Relaxed structures from a DFT study of tmeda adsorbed on Al/Ni-terminated NiAl(110)

They can include metastable forms and reference structures, such as a clean host or a free molecule. Learned potentials proposed many of the starting structures, and made any amorphous part.

A slab (Al32C6H16N2Ni32), relaxed in rev-vdW-DF2 with the first 32 atoms held:
88
Lattice="9.9787 0 0 -3.3262 9.408 0 0 0 22.5" pbc="T T F"
Ni 0 0 6
Al 2.495 0 6
Ni 4.989 0 6
Al 7.484 0 6
Al -0.832 2.352 6
Ni 1.663 2.352 6
Al 4.158 2.352 6
Ni 6.652 2.352 6
Ni -1.663 4.704 6
Al 0.832 4.704 6
Ni 3.326 4.704 6
Al 5.821 4.704 6
Al -2.495 7.056 6
Ni 0 7.056 6
Al 2.495 7.056 6
Ni 4.989 7.056 6
Al 0.832 1.176 8.037
Ni 3.326 1.176 8.037
Al 5.821 1.176 8.037
Ni 8.316 1.176 8.037
Ni 0 3.528 8.037
Al 2.495 3.528 8.037
Ni 4.989 3.528 8.037
Al 7.484 3.528 8.037
Al -0.832 5.88 8.037
Ni 1.663 5.88 8.037
Al 4.158 5.88 8.037
Ni 6.653 5.88 8.037
Ni -1.663 8.232 8.037
Al 0.832 8.232 8.037
Ni 3.326 8.232 8.037
Al 5.821 8.232 8.037
Ni 0.014 0.02 10.045
Ni 4.988 0.001 10.026
Ni 1.654 2.34 10.044
Ni 6.662 2.364 10.044
Al 0.835 4.709 10.042
Ni 3.328 4.703 10.026
Ni 8.302 4.684 10.045
Ni 4.984 7.049 10.017
Al -2.495 7.056 10.05
Ni 0.005 7.063 10.017
Al 4.155 9.403 10.042
Al 2.495 0.007 10.054
Al -0.832 2.352 10.064
Al 4.158 2.352 10.059
Al 5.821 4.697 10.054
Al 2.495 7.056 10.062
Ni 3.308 1.165 11.983
Ni 8.309 1.17 11.955
Ni 0.007 3.534 11.955
Ni 5.008 3.538 11.983
Ni 1.662 5.875 11.983
Ni 6.647 5.857 11.965
Ni 3.328 8.237 11.983
Ni -1.657 8.255 11.964
Al 5.81 1.176 12.122
Al 2.505 3.528 12.122
Al -0.828 5.892 12.089
Al 5.818 8.22 12.089
Al 4.158 5.879 12.159
Al 0.831 8.233 12.159
Al 0.82 1.19 12.415
Al 7.496 3.514 12.415
H 8.567 1.125 14.369
H -0.251 3.578 14.368
N 0.638 1.155 14.734
N 7.678 3.549 14.734
H 6.576 5.355 14.778
H -1.634 5.561 14.787
H 6.623 8.551 14.787
H -1.586 8.757 14.778
H 6.656 1.704 15.021
H 1.661 3 15.021
H 2.676 1.545 15.052
C 9.244 1.595 15.111
C -0.928 3.109 15.11
H 5.641 3.159 15.052
C 7.518 4.95 15.176
C -2.528 9.162 15.176
C 1.705 1.958 15.363
C 6.612 2.746 15.363
H 8.997 1.179 16.107
H -0.681 3.525 16.107
H 7.52 5.001 16.283
H -2.53 9.11 16.282
H 1.624 1.923 16.467
H 6.692 2.78 16.467

A slab (Al32C6H16N2Ni32), relaxed in rev-vdW-DF2 with the first 32 atoms held:
88
Lattice="9.9787 0 0 -3.3262 9.408 0 0 0 22.5" pbc="T T F"
Ni 0 0 6
Al 2.495 0 6
Ni 4.989 0 6
Al 7.484 0 6
Al -0.832 2.352 6
Ni 1.663 2.352 6
Al 4.158 2.352 6
Ni 6.652 2.352 6
Ni -1.663 4.704 6
Al 0.832 4.704 6
Ni 3.326 4.704 6
Al 5.821 4.704 6
Al -2.495 7.056 6
Ni 0 7.056 6
Al 2.495 7.056 6
Ni 4.989 7.056 6
Al 0.832 1.176 8.037
Ni 3.326 1.176 8.037
Al 5.821 1.176 8.037
Ni 8.316 1.176 8.037
Ni 0 3.528 8.037
Al 2.495 3.528 8.037
Ni 4.989 3.528 8.037
Al 7.484 3.528 8.037
Al -0.832 5.88 8.037
Ni 1.663 5.88 8.037
Al 4.158 5.88 8.037
Ni 6.653 5.88 8.037
Ni -1.663 8.232 8.037
Al 0.832 8.232 8.037
Ni 3.326 8.232 8.037
Al 5.821 8.232 8.037
Ni 0 0.001 10.025
Ni 1.665 2.354 10.025
Ni 6.655 2.355 10.029
Ni -1.66 4.704 10.023
Ni 3.341 4.723 10.047
Ni 4.974 7.033 10.048
Ni -0.004 7.053 10.024
Ni 1.662 9.407 10.018
Al 4.161 9.405 10.049
Al 2.494 0 10.059
Al -0.829 2.353 10.061
Al 4.16 2.359 10.063
Al 0.834 4.704 10.054
Al 5.818 4.701 10.062
Al 2.494 7.052 10.058
Al 7.48 7.054 10.058
Ni 3.327 1.178 11.984
Ni 8.312 1.172 11.982
Ni 0.005 3.534 11.986
Ni 5 3.549 12.004
Ni 1.674 5.887 11.979
Ni 6.632 5.865 11.977
Ni -1.666 8.232 11.983
Ni 3.327 8.217 11.968
Al 5.827 1.162 12.112
Al 2.488 3.537 12.114
Al 7.499 3.532 12.144
Al -0.834 5.882 12.149
Al 0.828 8.231 12.133
Al 5.819 8.232 12.116
Al 0.828 1.177 12.153
Al 4.153 5.884 12.513
H 4.991 3.328 14.239
H 3.43 1.347 14.731
H 3.225 7.904 14.671
N 4.125 5.988 14.784
H 6.257 5.962 14.843
H 2.082 6.549 14.85
H 2.853 4.345 14.983
H 5.512 7.568 14.958
H 5.953 1.113 15.196
C 3.057 6.94 15.174
C 4.873 3.616 15.322
C 5.417 6.521 15.276
C 3.798 4.687 15.438
H 5.848 4.015 15.641
C 3.375 1.742 15.771
H 2.49 2.389 15.842
C 5.728 1.556 16.194
N 4.586 2.46 16.158
H 3.061 7.08 16.271
H 5.454 6.476 16.38
H 3.227 0.892 16.453
H 6.624 2.095 16.534
H 3.604 4.874 16.514
H 5.525 0.733 16.895

A slab (Al32C6H16N2Ni32), relaxed in rev-vdW-DF2 with the first 32 atoms held:
88
Lattice="9.9787 0 0 -3.3262 9.408 0 0 0 22.5" pbc="T T F"
Ni 0 0 6
Al 2.495 0 6
Ni 4.989 0 6
Al 7.484 0 6
Al -0.832 2.352 6
Ni 1.663 2.352 6
Al 4.158 2.352 6
Ni 6.652 2.352 6
Ni -1.663 4.704 6
Al 0.832 4.704 6
Ni 3.326 4.704 6
Al 5.821 4.704 6
Al -2.495 7.056 6
Ni 0 7.056 6
Al 2.495 7.056 6
Ni 4.989 7.056 6
Al 0.832 1.176 8.037
Ni 3.326 1.176 8.037
Al 5.821 1.176 8.037
Ni 8.316 1.176 8.037
Ni 0 3.528 8.037
Al 2.495 3.528 8.037
Ni 4.989 3.528 8.037
Al 7.484 3.528 8.037
Al -0.832 5.88 8.037
Ni 1.663 5.88 8.037
Al 4.158 5.88 8.037
Ni 6.653 5.88 8.037
Ni -1.663 8.232 8.037
Al 0.832 8.232 8.037
Ni 3.326 8.232 8.037
Al 5.821 8.232 8.037
Al 4.158 2.349 10.046
Al -0.832 2.355 10.046
Ni 1.663 2.352 10
Ni 6.652 2.352 10.018
Ni -1.664 4.71 10.023
Al 0.831 4.706 10.046
Ni 0 7.056 10.026
Al -0.831 9.406 10.046
Ni 1.664 9.402 10.023
Ni 3.347 4.731 10.052
Al 5.824 4.715 10.058
Al 2.502 7.057 10.065
Ni 4.989 7.056 10.083
Al 7.477 7.055 10.065
Al 4.154 9.397 10.058
Ni 6.632 9.381 10.052
Ni 8.307 1.176 11.949
Ni 4.998 3.528 11.949
Ni 3.334 1.167 11.972
Ni -0.008 3.537 11.972
Ni 1.655 5.879 11.966
Ni 6.624 5.899 11.998
Ni -1.655 8.233 11.966
Ni 3.355 8.213 11.998
Al 0.849 1.192 12.08
Al 5.825 1.164 12.134
Al 2.478 3.512 12.08
Al 7.48 3.54 12.134
Al -0.846 5.884 12.149
Al 0.846 8.228 12.149
Al 4.123 5.841 12.427
Al 5.856 8.271 12.427
H 8.053 0.918 14.624
H 5.253 3.785 14.624
H -0.185 1.269 14.706
H 3.512 3.435 14.706
H 6 6.069 14.675
H 3.98 8.043 14.676
N 4.013 5.496 14.769
N 5.966 8.616 14.769
H 1.947 5.165 14.948
H -1.946 8.947 14.949
C 9.001 0.617 15.095
C 4.305 4.087 15.095
H 2.411 6.865 15.075
H -2.41 7.247 15.075
C 5.127 6.306 15.312
C 4.852 7.806 15.312
C 2.706 5.847 15.356
C -2.705 8.265 15.356
H 8.931 0.743 16.194
H 4.375 3.96 16.194
H 5.359 5.96 16.339
H 4.62 8.152 16.339
H 2.735 5.749 16.459
H -2.735 8.362 16.459
